Relaxed structures: Pm-3m VIr3(100) on Cmcm Sr2Ta2O7(010)

3 cells of VIr3(100) on 2 of Sr2Ta2O7(010), with [010] along [100]; the film is strained by +4.1% and −0.2% in the plane and −1.1% along its normal. The learned potential PET-MAD placed the film on the substrate, for up to three pairs of terminations. DFT then relaxed up to 6 Å on each side of the interface, with the rest of the substrate held and the rest of the film rigid, and the same atoms of each slab alone.

The strained slab of Pm-3m VIr3(100) alone (36 Ir and 12 V atoms), relaxed in r2SCAN+rVV10:
48
Lattice="3.9549 0 0 0 11.3787 0 0 0 26.88" pbc="T T F"
Ir 2.437 0.472 6.995
Ir 2.437 4.264 6.995
Ir 2.437 8.057 6.995
V 0.459 2.369 7.061
V 0.459 6.162 7.061
V 0.459 9.954 7.061
Ir 0.459 0.472 8.786
Ir 2.436 2.368 8.786
Ir 0.459 4.264 8.786
Ir 2.436 6.161 8.786
Ir 0.459 8.057 8.786
Ir 2.436 9.954 8.786
Ir 2.436 0.472 10.695
V 0.462 2.369 10.738
Ir 2.436 4.265 10.695
V 0.462 6.162 10.738
Ir 2.436 8.058 10.695
V 0.462 9.954 10.738
Ir 0.46 0.472 12.55
Ir 2.437 2.368 12.55
Ir 0.46 4.265 12.55
Ir 2.437 6.161 12.55
Ir 0.46 8.058 12.55
Ir 2.437 9.954 12.55
Ir 2.437 0.472 14.429
V 0.46 2.368 14.429
Ir 2.437 4.265 14.429
V 0.46 6.161 14.429
Ir 2.437 8.058 14.429
V 0.46 9.954 14.429
Ir 0.459 0.472 16.265
Ir 2.435 2.369 16.279
Ir 0.459 4.264 16.265
Ir 2.435 6.162 16.279
Ir 0.459 8.057 16.265
Ir 2.435 9.955 16.279
Ir 2.432 0.47 18.184
Ir 2.432 4.262 18.184
Ir 2.432 8.055 18.184
V 0.472 2.372 18.278
V 0.472 6.165 18.278
V 0.472 9.958 18.278
Ir 0.461 0.475 19.921
Ir 0.461 4.268 19.921
Ir 0.461 8.061 19.921
Ir 2.446 2.367 19.958
Ir 2.446 6.16 19.958
Ir 2.446 9.953 19.958

The interface (36 Ir, 56 O, 16 Sr, 16 Ta and 12 V atoms), relaxed in r2SCAN+rVV10:
136
Lattice="3.9549 0 0 0 11.3787 0 0 0 53.76" pbc="T T F"
O 1.979 2.858 6.858
O 1.978 5.657 6.87
O 1.979 8.547 6.858
O 1.978 11.347 6.87
Sr 0 4.257 7.364
Sr 0 9.946 7.364
Ta 1.979 1.418 7.977
Ta 1.979 7.107 7.977
O 0 1.422 8.34
O 0 7.112 8.34
O 1.977 0.03 9.707
O 1.975 2.824 9.698
O 1.977 5.72 9.707
O 1.975 8.513 9.698
Sr 0.005 1.424 10.943
Ta 1.982 4.268 10.931
Sr 0.005 7.113 10.943
Ta 1.982 9.958 10.931
O 0 4.267 11.139
O 0 9.956 11.139
O 1.977 0 12.421
O 1.977 2.845 12.421
O 1.977 5.689 12.421
O 1.977 8.534 12.421
O 0 1.422 13.702
O 0 7.112 13.702
Ta 1.977 1.422 13.918
Sr 0 4.267 13.876
Ta 1.977 7.112 13.918
Sr 0 9.956 13.876
O 1.977 2.893 15.126
O 1.977 5.641 15.126
O 1.977 8.582 15.126
O 1.977 11.331 15.126
O 0 4.267 16.485
O 0 9.956 16.485
Ta 1.977 4.267 16.772
Ta 1.977 9.956 16.772
O 1.977 2.907 18.043
O 1.977 5.627 18.043
O 1.977 8.596 18.043
O 1.977 11.317 18.043
Sr 0 1.422 18.209
Sr 0 7.112 18.209
Sr 1.977 4.267 20.225
Sr 1.977 9.956 20.225
O 0 0.062 20.391
O 0 2.783 20.391
O 0 5.751 20.391
O 0 8.472 20.391
Ta 0 1.422 21.663
Ta 0 7.112 21.663
O 1.977 1.422 21.949
O 1.977 7.112 21.949
O 0 0.048 23.308
O 0 2.796 23.308
O 0 5.737 23.308
O 0 8.486 23.308
Ta 0 4.267 24.517
Ta 0 9.956 24.517
Sr 1.977 1.422 24.558
Sr 1.977 7.112 24.558
O 1.977 4.267 24.732
O 1.977 9.956 24.732
O 0 0 26.014
O 0 2.845 26.014
O 0 5.689 26.014
O 0 8.534 26.014
O 1.978 1.424 27.302
O 1.978 7.153 27.313
Sr 1.978 4.267 27.436
Ta 0 1.418 27.512
Ta 0.001 7.127 27.509
Sr 1.978 9.954 27.503
O 0.001 5.529 28.535
O 0.001 11.277 28.677
O 0.001 2.761 28.841
O 0.001 8.485 28.839
O 1.979 4.243 30.014
O 1.979 10 30.111
Ta 0.001 4.426 30.34
Ta 0.001 10.103 30.463
Sr 1.979 1.73 31.199
O 0 6.025 31.155
Sr 1.978 7.382 31.175
O 0.003 0.221 31.541
O 0.001 8.756 31.715
O 0.003 3.247 31.78
Ir 0.017 0.223 33.951
Ir 0.017 3.978 33.96
Ir 1.995 5.901 34.022
Ir 0.017 7.808 33.954
Ir 1.995 2.095 34.127
Ir 1.995 9.713 34.05
V 1.992 7.798 35.636
V 1.992 0.188 35.663
V 1.992 4.024 35.662
Ir 0.019 5.899 35.733
Ir 0.019 2.094 35.8
Ir 0.019 9.71 35.779
Ir 0.018 0.21 37.682
Ir 1.996 2.113 37.684
Ir 0.018 4.007 37.676
Ir 1.995 5.904 37.668
Ir 0.018 7.799 37.669
Ir 1.995 9.691 37.673
V 1.995 0.212 39.5
Ir 0.018 2.109 39.5
V 1.995 4.005 39.5
Ir 0.018 5.902 39.5
V 1.995 7.798 39.5
Ir 0.018 9.694 39.5
Ir 0.018 0.212 41.378
Ir 1.995 2.109 41.378
Ir 0.018 4.005 41.378
Ir 1.995 5.902 41.378
Ir 0.018 7.798 41.378
Ir 1.995 9.694 41.378
V 1.996 0.21 43.177
V 1.996 4.003 43.177
V 1.996 7.796 43.177
Ir 0.017 2.107 43.269
Ir 0.017 5.9 43.269
Ir 0.017 9.693 43.269
Ir 0.018 0.211 45.179
Ir 1.996 2.106 45.169
Ir 0.018 4.003 45.179
Ir 1.996 5.899 45.169
Ir 0.018 7.796 45.179
Ir 1.996 9.692 45.169
V 2 0.212 46.88
V 2 4.005 46.88
V 2 7.798 46.88
Ir 0.02 2.105 47.009
Ir 0.02 5.897 47.009
Ir 0.02 9.69 47.009

The strained slab of Pm-3m VIr3(100) alone (36 Ir and 12 V atoms), relaxed in r2SCAN+rVV10:
48
Lattice="3.9549 0 0 0 11.3787 0 0 0 26.88" pbc="T T F"
Ir 0.021 0.226 6.956
Ir 1.999 2.123 6.974
Ir 0.021 4.019 6.956
Ir 1.999 5.916 6.974
Ir 0.021 7.812 6.956
Ir 1.999 9.709 6.974
V 1.999 0.226 8.577
V 1.999 4.019 8.577
V 1.999 7.812 8.577
Ir 0.021 2.123 8.732
Ir 0.021 5.916 8.732
Ir 0.021 9.709 8.732
Ir 0.02 0.226 10.62
Ir 1.998 2.123 10.635
Ir 0.02 4.019 10.62
Ir 1.998 5.916 10.635
Ir 0.02 7.812 10.62
Ir 1.998 9.709 10.635
V 1.998 0.226 12.449
Ir 0.021 2.123 12.449
V 1.998 4.019 12.449
Ir 0.021 5.916 12.449
V 1.998 7.812 12.449
Ir 0.021 9.709 12.449
Ir 0.021 0.226 14.327
Ir 1.998 2.123 14.327
Ir 0.021 4.019 14.327
Ir 1.998 5.916 14.327
Ir 0.021 7.812 14.327
Ir 1.998 9.709 14.327
V 1.999 0.224 16.127
V 1.999 4.017 16.127
V 1.999 7.81 16.127
Ir 0.02 2.121 16.218
Ir 0.02 5.914 16.218
Ir 0.02 9.707 16.218
Ir 0.021 0.225 18.128
Ir 1.999 2.12 18.119
Ir 0.021 4.018 18.128
Ir 1.999 5.913 18.119
Ir 0.021 7.81 18.128
Ir 1.999 9.706 18.119
V 2.003 0.226 19.83
V 2.003 4.019 19.83
V 2.003 7.812 19.83
Ir 0.023 2.119 19.958
Ir 0.023 5.911 19.958
Ir 0.023 9.704 19.958
